Relaxed structures: Al0.125Ga0.875As/In0.0625Ga0.9375As on In0.375Al0.625P(001)

Each layer is strained to the substrate's lattice, and an alloy is one quasirandom cell.

Bulk Al0.125Ga0.875As, strained in its (001) plane (Al0.125Ga0.875As), relaxed in r2SCAN+rVV10:
{"group": "C2", "cell": {"a": 11.244, "b": 11.244, "c": 11.358, "beta": 90.0}, "sites": [["Al", "4c", 0.1251, 0.8748, 0.8749], ["As", "2a", 0, 0.25, 0], ["As", "2a", 0, 0.7502, 0], ["As", "2b", 0, 0.2501, 0.5], ["As", "2b", 0, 0.75, 0.5], ["As", "4c", 0.0001, 0.5, 0.2501], ["As", "4c", 0.0001, 0.9999, 0.75], ["As", "4c", 0.2499, 0.9999, 0], ["As", "4c", 0.2499, 0.4999, 0.4998], ["As", "4c", 0.25, 0.25, 0.75], ["As", "4c", 0.25, 0.7502, 0.7498], ["Ga", "4c", 0.1249, 0.3749, 0.3751], ["Ga", "4c", 0.1249, 0.3751, 0.8749], ["Ga", "4c", 0.1249, 0.1251, 0.6249], ["Ga", "4c", 0.125, 0.6249, 0.1249], ["Ga", "4c", 0.1251, 0.1251, 0.1254], ["Ga", "4c", 0.1251, 0.6249, 0.6249], ["Ga", "4c", 0.1251, 0.8751, 0.3751]]}

Bulk In0.0625Ga0.9375As, strained in its (001) plane (In0.0625Ga0.9375As), relaxed in r2SCAN+rVV10:
{"group": "P-4m2", "cell": {"a": 7.951, "c": 11.454}, "sites": [["As", "4j", 0, 0.2483, 0.3771], ["As", "4j", 0, 0.2502, 0.8751], ["As", "4k", 0.2389, 0.5, 0.1325], ["As", "4k", 0.2499, 0.5, 0.6248], ["Ga", "1a", 0, 0, 0], ["Ga", "1c", 0.5, 0.5, 0.5], ["Ga", "1d", 0, 0, 0.5], ["Ga", "2g", 0, 0.5, 0.0006], ["Ga", "2g", 0, 0.5, 0.5001], ["Ga", "8l", 0.2478, 0.2481, 0.7478], ["In", "1b", 0.5, 0.5, 0]]}

A superlattice of the two layers (4 Al, 48 As, 42 Ga and 2 In atoms), relaxed in r2SCAN:
96
Lattice="7.9507 0 0 0 7.9507 0 0 0 34.2186" pbc="T T T"
Ga 0.001 3.977 0.7
Ga 3.975 3.978 0.75
Ga 3.974 7.95 0.707
Al 7.95 7.949 0.695
As 1.982 0.001 2.122
As 5.968 0.002 2.122
As 1.977 3.975 2.14
As 5.975 3.973 2.14
Al 5.965 1.983 3.549
Ga 1.986 5.967 3.549
Ga 5.965 5.966 3.547
Ga 1.986 1.984 3.553
As 3.977 1.988 4.965
As 7.948 1.985 4.968
As 0 5.965 4.968
As 3.976 5.963 4.965
Ga 0.002 0 6.384
Ga 3.974 0 6.384
Ga 0.002 3.975 6.384
Ga 3.974 3.975 6.385
As 5.966 0 7.798
As 1.987 3.976 7.803
As 5.963 3.975 7.802
As 1.985 7.949 7.799
Ga 1.984 1.985 9.217
Ga 5.967 1.985 9.216
Ga 1.984 5.965 9.216
Ga 5.967 5.965 9.216
As 0 1.982 10.644
As 3.975 1.976 10.625
As 0.001 5.967 10.643
As 3.975 5.974 10.624
Ga 3.976 3.977 12.013
Ga 0 3.976 12.056
Ga 3.975 7.949 12.062
Al 7.949 7.948 12.07
As 2.013 3.975 13.447
As 5.937 3.969 13.448
As 1.99 0 13.489
As 5.96 0 13.491
Ga 2.015 2.007 14.89
Al 5.94 2.003 14.889
Ga 2.013 5.943 14.887
Ga 5.939 5.94 14.885
As -0.001 2.084 16.249
As 0.001 5.871 16.251
As 3.979 1.989 16.352
As 3.976 5.96 16.35
In 0.001 0.002 17.764
Ga 0.002 3.977 17.766
Ga 3.974 3.975 17.781
Ga 3.973 7.95 17.782
As 1.984 3.977 19.205
As 5.967 3.976 19.203
As 2.073 0 19.287
As 5.877 0.001 19.285
Ga 2.001 2.006 20.658
Ga 5.949 2.005 20.657
Ga 2 5.947 20.659
Ga 5.949 5.947 20.657
As 0 1.989 22.066
As 3.975 2.001 22.086
As 3.975 5.95 22.086
As 7.95 5.963 22.066
Ga 0 0.001 23.493
Ga 3.975 0.001 23.494
Ga 0 3.976 23.493
Ga 3.975 3.976 23.493
As 1.989 0 24.92
As 5.962 0 24.921
As 2.001 3.976 24.9
As 5.949 3.976 24.9
Ga 2.005 2.001 26.328
Ga 5.946 2.001 26.328
Ga 2.005 5.95 26.328
Ga 5.946 5.95 26.328
As 0 2.074 27.699
As 0 5.877 27.7
As 3.975 1.985 27.782
As 3.975 5.966 27.782
In 0 0 29.221
Ga 3.975 0 29.22
Ga 0 3.976 29.204
Ga 3.975 3.975 29.206
As 1.989 3.975 30.634
As 5.961 3.975 30.634
As 2.081 0.001 30.733
As 5.869 0 30.734
Ga 2.007 2.013 32.097
Ga 5.944 2.013 32.097
Ga 2.007 5.939 32.095
Ga 5.944 5.938 32.097
As 0 1.99 33.496
As 3.975 2.013 33.536
As 3.974 5.938 33.535
As 0.002 5.961 33.493
